Relaxed structures from a DFT study of an N vacancy near the interface of Si2N2O on Si(001)

They can include metastable forms and reference structures, such as a clean host or a free molecule. Learned potentials proposed many of the starting structures, and made any amorphous part.

A periodic cell (H8N49O25Si161, charge +1), relaxed in r2SCAN:
243
Lattice="11.5491 0 0 0 11.5491 0 -0.0578 0.2343 28.0609" pbc="T T T"
O 7.342 7.55 0.12
N 11.282 0.205 0.191
Si 6.545 11.5 0.667
Si 9.533 3.955 0.803
Si 1.331 0.173 0.904
Si 1.346 7.711 0.923
Si 5.89 7.718 0.901
Si 9.68 0.118 1.023
Si 10.47 7.83 1.014
Si 5.006 3.889 1.06
Si 2.493 4.074 1.092
Si 5.759 1.868 2.073
Si 9.634 5.912 2.133
Si 1.881 9.725 2.1
Si 5.967 9.707 2.145
Si 1.847 2.067 2.239
Si 9.558 2.087 2.276
Si 5.653 5.827 2.263
Si 9.754 9.691 2.286
Si 1.905 5.931 2.379
Si 3.9 9.758 3.412
Si 3.842 1.884 3.511
Si 7.681 5.869 3.51
Si 7.612 2.032 3.561
Si 11.496 2.083 3.625
Si 11.484 5.791 3.635
Si 7.791 9.643 3.606
Si 3.825 5.952 3.702
Si 0.084 9.735 3.66
Si 7.705 0.078 4.903
Si 3.846 3.887 4.861
Si 7.68 3.954 4.904
Si 3.87 7.901 4.946
Si 3.84 11.584 4.921
Si 0.017 0.127 4.965
Si 11.514 3.932 5.03
Si 7.702 7.743 4.965
Si -0.007 7.767 4.962
Si 1.936 0.084 6.31
Si 5.778 0.07 6.269
Si 9.613 0.092 6.294
Si 1.95 3.903 6.274
Si 5.751 3.943 6.252
Si 9.569 3.924 6.318
Si 1.935 7.798 6.303
Si 5.776 7.811 6.325
Si 9.62 7.766 6.335
Si 5.768 2.018 7.616
Si 1.952 5.83 7.622
Si 5.742 5.842 7.645
Si 1.935 2.009 7.66
Si 9.595 2.005 7.668
Si 9.604 5.83 7.684
Si 1.906 9.714 7.673
Si 5.775 9.736 7.677
Si 9.602 9.718 7.67
Si -0.009 2.01 9
Si 3.857 2.029 9.003
Si 7.667 2.01 9.013
Si 0.02 5.801 8.985
Si 3.833 5.82 9.023
Si 7.664 5.826 9.023
Si -0.012 9.709 9.027
Si 3.841 9.728 9.029
Si 7.681 9.736 9.047
Si 0.008 7.729 10.314
Si 3.833 7.762 10.331
Si 7.659 7.768 10.341
Si -0.01 0.105 10.37
Si 3.844 0.134 10.376
Si 7.668 0.124 10.409
Si 0.001 3.904 10.402
Si 3.824 3.908 10.424
Si 7.668 3.901 10.414
Si 9.618 7.729 11.628
Si 9.619 0.108 11.728
Si 1.917 0.168 11.727
Si 5.733 7.728 11.698
Si 1.92 7.764 11.687
Si 5.737 0.128 11.777
Si 1.898 3.9 11.817
Si 5.741 3.88 11.794
Si 9.616 3.893 11.763
Si 9.624 9.652 12.941
Si 9.574 5.863 13.05
Si 1.905 9.742 12.951
Si 5.702 9.673 12.985
Si 5.753 5.818 13.109
Si 1.921 5.877 13.107
Si 9.657 1.981 13.177
Si 1.888 1.998 13.262
Si 5.724 2.009 13.257
Si 7.672 9.534 14.205
Si 3.773 9.694 14.333
Si -0.004 9.817 14.273
Si 11.49 5.993 14.378
Si 7.736 1.934 14.527
Si 3.85 5.803 14.497
Si 7.681 5.778 14.464
Si 3.787 1.979 14.703
Si 11.514 2.035 14.688
Si 7.656 11.361 15.589
Si 7.601 7.741 15.739
Si 3.775 7.799 15.713
Si -0.029 7.99 15.665
Si -0.017 4.189 15.832
Si 7.822 3.888 15.891
Si 3.788 11.437 15.908
Si 11.423 11.484 15.93
Si 3.793 3.999 16.068
Si 9.557 8.21 16.923
Si 5.84 10.683 16.884
Si 1.85 7.857 17.068
Si 5.644 8.174 17.056
Si 5.884 3.674 17.187
Si 1.805 11.085 17.239
Si 9.356 11.108 17.163
Si 9.731 4.412 17.32
Si 1.779 4.635 17.301
O 9.276 0.999 17.999
N 1.689 6.291 18.025
N 1.893 9.431 17.979
N 9.096 9.584 18.063
N 6.081 2.194 18.23
H 10.079 3.337 18.274
O 5.299 7.272 18.439
O 1.454 3.501 18.476
Si 9.763 6.567 18.477
N 1.888 0.638 18.596
N 6.286 4.697 18.602
Si 6.143 0.493 18.703
N 8.26 7.149 19.124
Si 1.68 2.188 19.379
Si 5.5 5.981 19.412
Si 8.832 1.447 19.477
Si 6.654 3.264 19.457
Si 8.299 8.852 19.491
N 4.837 11.216 19.586
Si 3.289 0.326 19.68
Si 1.128 6.542 19.67
N 11.024 7 19.675
Si 1.649 9.435 19.68
N 7.472 0.483 19.873
N 3.336 2.052 19.911
N 8.24 3.017 19.951
N 4.09 5.123 20.006
H 7.929 6.674 19.958
O 6.817 9.391 19.966
O 0.079 9.621 20.052
N 2.113 7.892 20.343
O 10.101 1.15 20.443
Si 4.128 3.406 20.518
N 2.509 10.617 20.602
Si 10.844 8.367 20.741
Si 5.494 10.027 20.75
O 5.696 3.114 20.783
N 1.401 5.272 20.766
O 6.237 6.461 20.835
N 0.78 2.481 20.925
N 9.236 8.799 20.954
Si 3.022 5.472 21.281
N 4.728 8.595 21.44
Si 7.447 0.347 21.593
Si 10.806 2.061 21.58
Si 8.402 3.273 21.669
O 10.02 3.499 21.773
Si 1.256 3.905 21.767
Si 3.079 8.147 21.806
N 3.094 3.786 21.893
N 5.967 11.169 21.985
H 7.668 4.457 22.099
Si 5.915 7.457 22.111
O -0.033 8.127 22.207
Si 2.391 10.79 22.275
N 8.658 10.987 22.36
N 7.996 1.787 22.482
N 3.071 6.59 22.526
Si 8.684 9.302 22.489
O 3.545 0.26 22.684
N 7.187 8.451 22.762
O 1.037 11.441 22.824
N 2.581 9.274 22.996
Si 5.07 0.424 23.191
N 10.695 1.432 23.207
N 5.049 2.145 23.255
Si 9.078 0.736 23.417
Si 3.582 2.943 23.41
N 0.789 4.262 23.399
H 5.886 2.65 23.518
N 5.404 6.388 23.478
H 6.875 8.658 23.711
Si 0.746 1.117 23.845
Si 11.096 8.053 23.773
N 2.115 2.186 23.927
O 7.959 6.042 23.921
N 9.748 9.141 23.916
Si 3.798 6.032 24.014
N 10.537 6.49 24.039
N 3.439 4.372 24.385
Si 11.306 5.056 24.417
Si 6.531 5.993 24.663
Si 2.163 9.341 24.659
Si 1.864 3.769 24.801
N 5.441 11.473 24.754
Si 9.206 5.934 24.905
N 0.902 8.132 24.851
H 5.719 10.522 24.943
H 1.632 10.641 24.926
N 8.517 11.608 24.938
N 9.887 4.355 25.097
Si 9.215 10.067 25.278
O 0.57 0.743 25.439
O 6.537 4.534 25.352
N 3.278 6.816 25.439
N 0.917 5.31 25.783
O 6.434 7.194 25.771
O 3.384 9.341 25.784
Si 1.576 6.903 25.871
Si 5.4 0.977 26.113
O 8.095 9.224 26.109
N 4.098 1.973 26.167
N 6.843 1.997 26.221
O 10.448 10.505 26.249
N 1.527 3.012 26.339
O 8.895 6.697 26.304
Si 8.244 1.025 26.413
N 9.798 1.772 26.374
Si 9.779 3.465 26.542
Si 10.963 0.491 26.559
Si 2.596 1.726 26.605
Si 7.696 7.753 26.631
Si 6.824 3.653 26.718
Si 3.538 7.993 26.692
Si 0.938 4.274 27.34
N 1.977 7.607 27.402
O 5.573 11.498 27.394
N 8.371 3.927 27.455
O 2.224 0.542 27.615
O 5.615 4.193 27.634
H 10.006 8.211 27.664
N 10.861 4.049 27.77
O 4.691 8.079 27.78
N 8.155 0.307 28.036

A periodic cell (H8N49O25Si161, charge +3), relaxed in r2SCAN:
243
Lattice="11.5491 0 0 0 11.5491 0 -0.0578 0.2343 28.0609" pbc="T T T"
O 7.348 7.542 0.115
N 11.283 0.225 0.186
Si 6.509 0.01 0.686
Si 1.398 0.215 0.761
Si 9.514 3.975 0.798
Si 1.359 7.73 0.908
Si 5.894 7.73 0.882
Si 9.668 0.134 1.015
Si 10.477 7.846 1.006
Si 4.986 3.906 1.055
Si 2.483 4.101 1.075
Si 1.909 9.771 2.036
Si 5.77 1.913 2.113
Si 9.634 5.932 2.135
Si 5.966 9.725 2.134
Si 1.874 2.077 2.184
Si 9.561 2.108 2.277
Si 5.66 5.843 2.257
Si 9.759 9.705 2.278
Si 1.912 5.953 2.371
Si 3.902 9.773 3.391
Si 3.839 1.894 3.51
Si 7.684 5.888 3.507
Si 7.631 2.051 3.579
Si 11.528 2.08 3.589
Si 11.492 5.808 3.624
Si 7.794 9.663 3.591
Si 0.114 9.768 3.616
Si 3.83 5.964 3.695
Si 3.851 0.043 4.919
Si 7.713 0.09 4.909
Si 3.851 3.901 4.867
Si 7.69 3.98 4.917
Si 0.01 7.795 4.939
Si 3.875 7.917 4.938
Si 0.03 0.141 4.956
Si 11.532 3.938 5.012
Si 7.709 7.764 4.96
Si 1.948 0.089 6.306
Si 5.787 0.079 6.27
Si 9.63 0.099 6.289
Si 1.958 3.909 6.277
Si 9.591 3.93 6.31
Si 5.761 3.95 6.256
Si 1.942 7.81 6.293
Si 5.783 7.826 6.315
Si 9.636 7.787 6.315
Si 5.775 2.026 7.622
Si 1.956 5.846 7.622
Si 5.751 5.859 7.644
Si 1.941 2.012 7.662
Si 9.606 2.014 7.667
Si 9.621 5.851 7.671
Si 1.916 9.721 7.671
Si 5.785 9.744 7.678
Si 9.614 9.729 7.668
Si 0 2.013 8.999
Si 3.869 2.033 9.005
Si 7.681 2.015 9.014
Si 0.027 5.806 8.982
Si 3.844 5.825 9.021
Si 7.679 5.83 9.012
Si -0.002 9.713 9.025
Si 3.852 9.733 9.026
Si 7.695 9.739 9.044
Si 0.015 7.737 10.312
Si 3.841 7.77 10.331
Si 7.673 7.774 10.339
Si -0.004 0.108 10.367
Si 3.849 0.132 10.373
Si 7.676 0.125 10.408
Si 0.006 3.91 10.396
Si 3.827 3.913 10.42
Si 7.677 3.912 10.412
Si 9.631 7.721 11.634
Si 9.63 0.108 11.732
Si 1.927 0.173 11.724
Si 5.75 7.721 11.698
Si 1.927 7.762 11.684
Si 5.747 0.13 11.776
Si 1.903 3.903 11.812
Si 5.749 3.882 11.791
Si 9.628 3.893 11.762
Si 1.909 9.745 12.938
Si 9.63 9.651 12.94
Si 5.705 9.674 12.982
Si 5.758 5.817 13.11
Si 1.925 5.875 13.103
Si 9.58 5.856 13.056
Si 9.66 1.986 13.176
Si 1.893 2.002 13.255
Si 5.724 2.008 13.251
Si 7.684 9.521 14.214
Si 3.771 9.688 14.333
Si 0.013 9.822 14.28
Si 11.503 5.986 14.391
Si 7.739 1.935 14.53
Si 3.851 5.799 14.501
Si 7.687 5.761 14.471
Si -0.025 2.041 14.693
Si 3.788 1.984 14.706
Si 7.646 11.361 15.579
Si 7.59 7.727 15.742
Si 3.769 7.794 15.711
Si -0.031 7.991 15.664
Si -0.007 4.184 15.849
Si 7.816 3.879 15.908
Si 3.791 11.435 15.897
Si 11.431 11.495 15.927
Si 3.797 3.999 16.072
Si 9.555 8.214 16.913
Si 5.836 10.671 16.884
Si 1.851 7.854 17.095
Si 5.633 8.152 17.071
Si 5.878 3.66 17.221
Si 9.36 11.111 17.169
Si 9.734 4.413 17.332
Si 1.792 4.635 17.339
Si 1.813 11.088 17.265
O 9.272 1.002 17.99
N 1.689 6.295 18.038
N 1.896 9.433 17.989
N 9.092 9.584 18.045
N 6.065 2.18 18.247
H 10.09 3.346 18.291
O 5.29 7.247 18.438
O 1.489 3.492 18.498
Si 9.766 6.573 18.478
N 1.918 0.64 18.607
N 6.278 4.68 18.62
Si 6.141 0.482 18.709
N 8.255 7.151 19.094
Si 1.714 2.185 19.42
Si 5.477 5.957 19.434
Si 8.828 1.45 19.474
Si 6.62 3.248 19.494
Si 8.29 8.845 19.483
N 4.843 11.188 19.575
Si 3.31 0.327 19.707
Si 1.117 6.546 19.698
N 11.021 7.036 19.652
Si 1.658 9.445 19.705
N 7.481 0.464 19.86
H 7.892 6.666 19.91
O 6.803 9.37 19.938
N 3.354 2.03 19.977
N 8.224 3.011 19.951
N 4.094 5.106 20.037
O 0.083 9.65 20.051
O 10.095 1.151 20.441
N 2.104 7.897 20.354
N 2.531 10.62 20.627
Si 4.104 3.382 20.682
Si 10.841 8.394 20.73
Si 5.487 9.994 20.739
O 5.699 3.09 20.839
N 1.34 5.295 20.796
O 6.259 6.458 20.829
N 0.786 2.462 20.943
N 9.226 8.804 20.941
Si 2.993 5.439 21.287
N 4.718 8.572 21.447
Si 7.455 0.329 21.576
Si 10.807 2.064 21.574
Si 8.398 3.27 21.666
O 10.014 3.491 21.784
Si 1.314 3.882 21.777
Si 3.068 8.114 21.822
N 3.037 3.825 21.92
N 5.98 11.137 21.968
H 7.665 4.448 22.111
Si 5.91 7.435 22.108
O -0.044 8.156 22.199
Si 2.415 10.771 22.3
N 8.66 10.976 22.359
N 7.991 1.774 22.47
N 3.049 6.565 22.544
Si 8.672 9.289 22.483
N 7.175 8.445 22.753
O 1.05 11.451 22.81
O 3.576 11.716 22.829
N 2.554 9.243 22.997
Si 5.13 0.328 23.228
N 10.687 1.422 23.214
N 5.141 2.055 23.337
H 6.009 2.566 23.267
Si 9.062 0.729 23.411
N 0.78 4.17 23.422
N 5.399 6.366 23.475
H 6.832 8.707 23.678
Si 0.712 1.087 23.84
Si 11.087 8.052 23.762
O 7.952 6.04 23.915
N 9.727 9.126 23.92
Si 3.799 5.99 24.007
N 10.539 6.473 23.992
N 2.16 2.041 24.218
Si 3.874 2.648 24.267
Si 11.286 5.035 24.393
N 3.47 4.328 24.491
Si 6.527 5.99 24.657
Si 2.16 9.328 24.655
Si 1.833 3.832 24.799
N 5.508 11.367 24.803
Si 9.207 5.948 24.884
N 0.872 8.156 24.863
H 1.664 10.648 24.9
N 8.51 11.611 24.934
N 9.866 4.36 25.091
H 5.619 10.397 25.056
Si 9.191 10.06 25.269
O 6.518 4.53 25.352
N 3.262 6.823 25.414
O 0.574 0.737 25.485
N 0.894 5.341 25.761
O 6.433 7.183 25.774
O 3.378 9.344 25.787
N 3.986 1.893 25.87
Si 1.562 6.921 25.856
Si 5.379 0.952 26.085
Si 2.306 1.597 26.132
O 8.07 9.238 26.117
N 6.796 1.995 26.207
O 10.426 10.508 26.244
N 1.449 3.059 26.315
O 8.912 6.722 26.281
Si 8.212 1.033 26.393
N 9.77 1.781 26.367
Si 9.764 3.48 26.539
Si 10.907 0.49 26.576
Si 7.696 7.754 26.621
Si 6.807 3.654 26.714
Si 3.538 7.982 26.676
Si 0.914 4.298 27.328
O 2.226 0.6 27.43
N 1.978 7.605 27.394
N 8.347 3.928 27.457
O 5.425 11.638 27.475
O 5.558 4.135 27.611
H 10.006 8.222 27.658
N 10.835 4.076 27.771
O 4.694 8.081 27.766
N 8.117 0.334 28.032

A periodic cell (H8N49O25Si161, net moment 1 μB), relaxed in r2SCAN:
243
Lattice="11.5491 0 0 0 11.5491 0 -0.0578 0.2343 28.0609" pbc="T T T"
O 7.345 7.544 0.11
N 11.281 0.223 0.176
Si 6.507 0.011 0.701
Si 1.396 0.211 0.77
Si 9.511 3.969 0.808
Si 1.35 7.726 0.912
Si 5.891 7.728 0.894
Si 9.664 0.128 1.022
Si 10.478 7.839 1.003
Si 4.986 3.901 1.058
Si 2.497 4.103 1.072
Si 1.904 9.766 2.029
Si 5.771 1.911 2.1
Si 9.635 5.926 2.125
Si 5.96 9.724 2.128
Si 1.875 2.075 2.169
Si 5.659 5.834 2.246
Si 9.559 2.098 2.268
Si 9.752 9.7 2.271
Si 1.911 5.95 2.365
Si 3.899 9.766 3.385
Si 3.838 1.904 3.501
Si 7.682 5.884 3.496
Si 7.626 2.047 3.57
Si 11.526 2.082 3.574
Si 11.492 5.806 3.62
Si 7.789 9.659 3.59
Si 0.107 9.763 3.612
Si 3.83 5.958 3.692
Si 3.844 0.042 4.901
Si 0.029 0.14 4.941
Si 7.71 0.087 4.901
Si 3.848 3.897 4.859
Si 7.69 3.973 4.902
Si 0.006 7.792 4.934
Si 3.876 7.913 4.932
Si 11.528 3.93 4.998
Si 7.703 7.758 4.953
Si 5.757 3.95 6.247
Si 1.942 0.09 6.297
Si 5.779 0.078 6.259
Si 9.627 0.098 6.28
Si 1.95 3.913 6.267
Si 9.587 3.93 6.302
Si 1.94 7.808 6.288
Si 5.779 7.822 6.316
Si 9.632 7.784 6.312
Si 1.94 2.015 7.649
Si 5.774 2.025 7.609
Si 1.951 5.842 7.611
Si 5.749 5.853 7.635
Si 9.607 2.012 7.655
Si 9.618 5.843 7.662
Si 1.915 9.722 7.661
Si 5.779 9.744 7.67
Si 9.614 9.726 7.657
Si -0.002 2.014 8.995
Si 3.862 2.036 8.995
Si 7.678 2.013 9.005
Si 0.024 5.812 8.98
Si 3.836 5.827 9.013
Si 7.677 5.832 9.007
Si -0.003 9.714 9.021
Si 3.846 9.734 9.024
Si 7.691 9.741 9.037
Si 0.014 7.737 10.317
Si 3.839 7.765 10.328
Si 7.671 7.771 10.336
Si -0.001 0.109 10.368
Si 3.85 0.139 10.371
Si 7.679 0.127 10.404
Si 0.008 3.911 10.397
Si 3.829 3.915 10.418
Si 7.68 3.908 10.406
Si 9.627 7.731 11.632
Si 9.628 0.11 11.728
Si 1.926 0.172 11.726
Si 5.742 7.728 11.691
Si 1.928 7.765 11.687
Si 5.745 0.132 11.768
Si 1.905 3.904 11.813
Si 5.75 3.884 11.785
Si 9.626 3.895 11.761
Si 9.634 9.655 12.945
Si 1.914 9.745 12.951
Si 5.708 9.675 12.978
Si 5.761 5.819 13.107
Si 1.93 5.877 13.109
Si 9.586 5.861 13.057
Si 9.667 1.984 13.178
Si 1.897 2.002 13.261
Si 5.732 2.013 13.25
Si 7.676 9.535 14.204
Si 3.782 9.691 14.334
Si 0.009 9.819 14.279
Si 11.504 5.988 14.391
Si 7.742 1.937 14.528
Si 3.859 5.8 14.502
Si 7.688 5.773 14.469
Si -0.025 2.037 14.695
Si 3.797 1.982 14.704
Si 7.663 11.364 15.587
Si 7.601 7.741 15.735
Si 3.78 7.797 15.718
Si -0.015 7.991 15.671
Si 7.824 3.885 15.905
Si 0.003 4.183 15.852
Si 3.8 11.437 15.906
Si 11.442 11.486 15.94
Si 3.804 3.999 16.076
Si 9.561 8.215 16.908
Si 5.848 10.673 16.878
Si 1.86 7.856 17.085
Si 5.648 8.16 17.064
Si 5.887 3.664 17.208
Si 9.367 11.111 17.158
Si 9.74 4.414 17.325
Si 1.8 4.631 17.325
Si 1.828 11.089 17.252
O 9.285 1.003 17.998
N 1.698 6.291 18.042
N 1.913 9.435 17.998
N 9.102 9.587 18.059
N 6.068 2.18 18.253
H 10.082 3.351 18.298
O 5.302 7.254 18.445
O 1.496 3.496 18.507
Si 9.769 6.576 18.464
N 1.926 0.639 18.613
N 6.282 4.68 18.625
Si 6.145 0.478 18.698
N 8.263 7.15 19.106
Si 1.72 2.184 19.414
Si 5.485 5.961 19.428
Si 8.83 1.45 19.471
Si 6.62 3.248 19.49
Si 8.299 8.847 19.476
N 4.849 11.192 19.585
Si 3.313 0.327 19.705
Si 1.12 6.545 19.684
N 11.025 7.038 19.654
Si 1.667 9.445 19.698
N 7.483 0.465 19.863
H 7.911 6.668 19.928
N 3.357 2.03 19.988
N 8.223 3.008 19.957
N 4.101 5.111 20.04
O 6.813 9.37 19.959
O 0.095 9.654 20.066
N 2.109 7.897 20.357
O 10.092 1.155 20.451
N 2.539 10.62 20.632
Si 4.107 3.388 20.68
Si 10.848 8.392 20.726
Si 5.491 9.998 20.739
O 5.702 3.096 20.843
N 1.341 5.3 20.797
O 6.259 6.459 20.835
N 0.788 2.465 20.946
N 9.234 8.805 20.942
Si 2.993 5.444 21.282
N 4.721 8.578 21.454
Si 7.457 0.33 21.574
Si 10.809 2.069 21.576
Si 8.396 3.266 21.665
O 10.011 3.493 21.79
Si 1.318 3.886 21.774
Si 3.068 8.116 21.82
N 3.04 3.832 21.919
N 5.984 11.138 21.975
H 7.663 4.443 22.113
Si 5.912 7.438 22.108
O -0.041 8.152 22.2
Si 2.416 10.77 22.3
N 8.664 10.977 22.357
N 7.99 1.774 22.476
N 3.053 6.567 22.544
Si 8.678 9.289 22.478
N 7.181 8.442 22.757
O 1.053 11.453 22.813
O 3.577 11.711 22.839
N 2.551 9.242 22.998
Si 5.132 0.328 23.232
N 10.688 1.423 23.214
N 5.136 2.056 23.335
H 6.004 2.567 23.267
Si 9.062 0.728 23.413
N 0.782 4.173 23.419
N 5.401 6.366 23.474
H 6.857 8.681 23.694
Si 0.713 1.092 23.842
Si 11.087 8.05 23.76
O 7.952 6.032 23.91
N 9.73 9.126 23.916
Si 3.8 5.991 24.006
N 10.536 6.472 23.988
N 2.157 2.047 24.213
Si 3.868 2.646 24.269
Si 11.288 5.035 24.393
N 3.47 4.328 24.49
Si 6.528 5.984 24.655
Si 2.157 9.323 24.656
Si 1.83 3.838 24.804
N 5.508 11.369 24.806
Si 9.207 5.942 24.881
N 0.871 8.149 24.861
H 1.651 10.639 24.904
N 8.504 11.608 24.929
N 9.868 4.358 25.085
H 5.628 10.4 25.056
O 6.517 4.522 25.343
Si 9.19 10.061 25.265
N 3.264 6.825 25.409
O 0.573 0.738 25.481
N 0.898 5.337 25.751
O 6.439 7.177 25.768
O 3.378 9.342 25.781
N 3.984 1.888 25.865
Si 1.566 6.917 25.859
Si 5.38 0.951 26.094
Si 2.304 1.598 26.142
O 8.067 9.231 26.101
N 6.795 1.994 26.197
O 10.431 10.507 26.226
N 9.768 1.779 26.348
N 1.448 3.06 26.314
O 8.911 6.719 26.274
Si 8.21 1.03 26.398
Si 9.762 3.477 26.538
Si 10.904 0.49 26.578
Si 7.697 7.751 26.624
Si 6.804 3.651 26.716
Si 3.537 7.982 26.68
Si 0.914 4.294 27.346
O 2.222 0.591 27.425
N 8.345 3.926 27.445
N 1.979 7.605 27.389
O 5.428 11.635 27.474
O 5.554 4.136 27.601
H 10.003 8.223 27.655
N 10.83 4.07 27.762
O 4.705 8.081 27.751
N 8.116 0.328 28.017

A periodic cell (H8N49O25Si161, charge +1), relaxed in r2SCAN:
243
Lattice="11.5491 0 0 0 11.5491 0 -0.0578 0.2343 28.0609" pbc="T T T"
O 7.347 7.542 0.111
N 11.283 0.222 0.179
Si 6.501 0.009 0.689
Si 1.399 0.211 0.763
Si 9.514 3.969 0.803
Si 1.354 7.728 0.91
Si 5.892 7.73 0.886
Si 9.664 0.129 1.016
Si 10.475 7.839 1
Si 4.99 3.906 1.054
Si 2.486 4.097 1.076
Si 1.905 9.768 2.03
Si 5.766 1.908 2.102
Si 9.632 5.928 2.127
Si 5.965 9.724 2.128
Si 1.869 2.07 2.175
Si 5.656 5.841 2.249
Si 9.556 2.098 2.268
Si 9.755 9.701 2.268
Si 1.908 5.949 2.368
Si 3.899 9.768 3.39
Si 3.834 1.894 3.503
Si 7.681 5.884 3.504
Si 7.624 2.049 3.573
Si 11.521 2.08 3.583
Si 11.489 5.802 3.622
Si 7.792 9.657 3.59
Si 0.108 9.763 3.611
Si 3.827 5.961 3.691
Si 3.842 0.041 4.907
Si 0.027 0.136 4.943
Si 7.709 0.086 4.899
Si 3.848 3.896 4.854
Si 7.689 3.972 4.905
Si 0.006 7.792 4.929
Si 3.874 7.913 4.931
Si 11.527 3.93 5.001
Si 7.704 7.76 4.954
Si 5.755 3.951 6.246
Si 1.939 0.089 6.299
Si 5.78 0.077 6.261
Si 9.625 0.099 6.281
Si 1.952 3.91 6.264
Si 9.587 3.93 6.304
Si 1.938 7.808 6.288
Si 5.778 7.824 6.316
Si 9.634 7.782 6.313
Si 5.774 2.025 7.61
Si 1.955 5.839 7.611
Si 5.747 5.852 7.637
Si 1.94 2.015 7.651
Si 9.604 2.011 7.658
Si 9.619 5.842 7.665
Si 1.911 9.721 7.664
Si 5.78 9.744 7.673
Si 9.612 9.726 7.661
Si -0.002 2.014 8.995
Si 3.862 2.034 8.996
Si 7.676 2.015 9.005
Si 0.027 5.809 8.979
Si 3.837 5.827 9.014
Si 7.676 5.833 9.009
Si -0.005 9.713 9.023
Si 3.844 9.733 9.024
Si 7.69 9.741 9.041
Si 0.015 7.734 10.313
Si 3.838 7.765 10.328
Si 7.67 7.771 10.337
Si -0.004 0.11 10.367
Si 3.849 0.139 10.371
Si 7.676 0.129 10.405
Si 0.008 3.909 10.397
Si 3.83 3.914 10.418
Si 7.679 3.909 10.407
Si 9.627 7.729 11.631
Si 9.627 0.111 11.729
Si 1.924 0.171 11.726
Si 5.741 7.729 11.693
Si 1.927 7.765 11.687
Si 5.743 0.132 11.772
Si 1.905 3.903 11.815
Si 5.749 3.885 11.787
Si 9.625 3.896 11.762
Si 9.635 9.654 12.943
Si 1.913 9.744 12.951
Si 5.708 9.675 12.98
Si 5.76 5.82 13.109
Si 1.928 5.877 13.11
Si 9.585 5.861 13.058
Si 9.666 1.984 13.179
Si 1.897 2.001 13.262
Si 5.732 2.014 13.253
Si 7.677 9.534 14.202
Si 3.781 9.691 14.333
Si 0.008 9.82 14.278
Si 11.502 5.989 14.391
Si 7.742 1.937 14.527
Si 3.858 5.801 14.501
Si 7.687 5.773 14.468
Si -0.024 2.037 14.693
Si 3.796 1.981 14.704
Si 7.665 11.361 15.585
Si 7.602 7.741 15.735
Si 3.779 7.797 15.718
Si -0.015 7.993 15.671
Si 7.823 3.885 15.905
Si 0.002 4.185 15.851
Si 3.799 11.435 15.905
Si 11.442 11.487 15.939
Si 3.803 3.999 16.076
Si 9.56 8.215 16.909
Si 5.849 10.674 16.878
Si 1.86 7.856 17.086
Si 5.648 8.159 17.064
Si 5.887 3.666 17.21
Si 9.367 11.113 17.16
Si 9.739 4.413 17.326
Si 1.798 4.631 17.328
Si 1.827 11.089 17.254
O 9.285 1.005 17.996
N 1.697 6.291 18.039
N 1.911 9.435 17.995
N 9.103 9.587 18.056
N 6.069 2.182 18.25
H 10.083 3.347 18.294
O 5.301 7.255 18.442
O 1.493 3.494 18.503
Si 9.77 6.575 18.465
N 1.926 0.64 18.61
N 6.282 4.682 18.623
Si 6.146 0.48 18.698
N 8.263 7.151 19.101
Si 1.72 2.184 19.415
Si 5.484 5.962 19.427
Si 8.831 1.451 19.47
Si 6.621 3.25 19.491
Si 8.299 8.847 19.475
N 4.849 11.192 19.579
Si 3.315 0.328 19.703
Si 1.12 6.545 19.684
N 11.025 7.038 19.652
Si 1.667 9.445 19.698
N 7.484 0.466 19.861
H 7.911 6.668 19.923
N 3.357 2.031 19.985
N 8.224 3.01 19.955
N 4.1 5.111 20.038
O 6.812 9.369 19.952
O 0.095 9.653 20.064
O 10.093 1.155 20.45
N 2.109 7.896 20.354
N 2.54 10.62 20.629
Si 4.108 3.388 20.678
Si 10.848 8.392 20.725
Si 5.491 9.997 20.735
O 5.702 3.096 20.842
N 1.342 5.299 20.795
O 6.26 6.458 20.832
N 0.788 2.464 20.946
N 9.234 8.805 20.941
Si 2.994 5.444 21.282
N 4.721 8.577 21.451
Si 7.457 0.33 21.572
Si 10.809 2.069 21.575
Si 8.397 3.268 21.665
O 10.013 3.493 21.791
Si 1.319 3.885 21.772
Si 3.07 8.115 21.818
N 3.041 3.831 21.919
N 5.984 11.137 21.97
H 7.666 4.444 22.115
Si 5.913 7.438 22.105
O -0.042 8.15 22.199
Si 2.417 10.77 22.298
N 8.662 10.976 22.359
N 7.99 1.774 22.474
N 3.052 6.567 22.543
Si 8.677 9.289 22.477
N 7.181 8.442 22.755
O 1.053 11.452 22.81
O 3.577 11.711 22.84
N 2.552 9.242 22.996
Si 5.134 0.327 23.227
N 10.687 1.422 23.215
N 5.14 2.054 23.336
H 6.005 2.569 23.253
Si 9.062 0.728 23.411
N 0.783 4.173 23.419
N 5.401 6.367 23.473
H 6.849 8.69 23.688
Si 0.713 1.089 23.837
Si 11.088 8.049 23.758
O 7.953 6.034 23.912
N 9.73 9.125 23.916
Si 3.8 5.991 24.004
N 10.538 6.471 23.992
N 2.158 2.044 24.212
Si 3.871 2.647 24.263
Si 11.288 5.034 24.393
N 3.472 4.328 24.49
Si 6.528 5.986 24.654
Si 2.158 9.324 24.653
Si 1.833 3.834 24.798
N 5.512 11.367 24.802
Si 9.208 5.942 24.883
N 0.872 8.15 24.861
H 1.653 10.64 24.9
N 8.508 11.609 24.931
N 9.868 4.357 25.089
H 5.627 10.398 25.054
O 6.52 4.525 25.346
Si 9.192 10.06 25.265
N 3.263 6.823 25.41
O 0.575 0.737 25.481
N 0.896 5.338 25.757
O 6.437 7.179 25.769
O 3.377 9.343 25.782
N 3.985 1.889 25.863
Si 1.564 6.918 25.856
Si 5.379 0.95 26.085
Si 2.304 1.595 26.132
O 8.071 9.232 26.108
N 6.795 1.993 26.201
O 10.43 10.506 26.233
N 1.45 3.058 26.312
O 8.911 6.716 26.278
Si 8.21 1.029 26.396
N 9.769 1.778 26.359
Si 9.764 3.476 26.539
Si 10.907 0.488 26.577
Si 7.697 7.751 26.622
Si 6.807 3.651 26.713
Si 3.537 7.982 26.676
Si 0.916 4.293 27.335
O 2.226 0.595 27.424
N 1.979 7.604 27.39
N 8.347 3.926 27.451
O 5.422 11.631 27.468
O 5.557 4.138 27.602
H 10.01 8.217 27.65
N 10.835 4.072 27.766
O 4.7 8.081 27.756
N 8.112 0.329 28.022
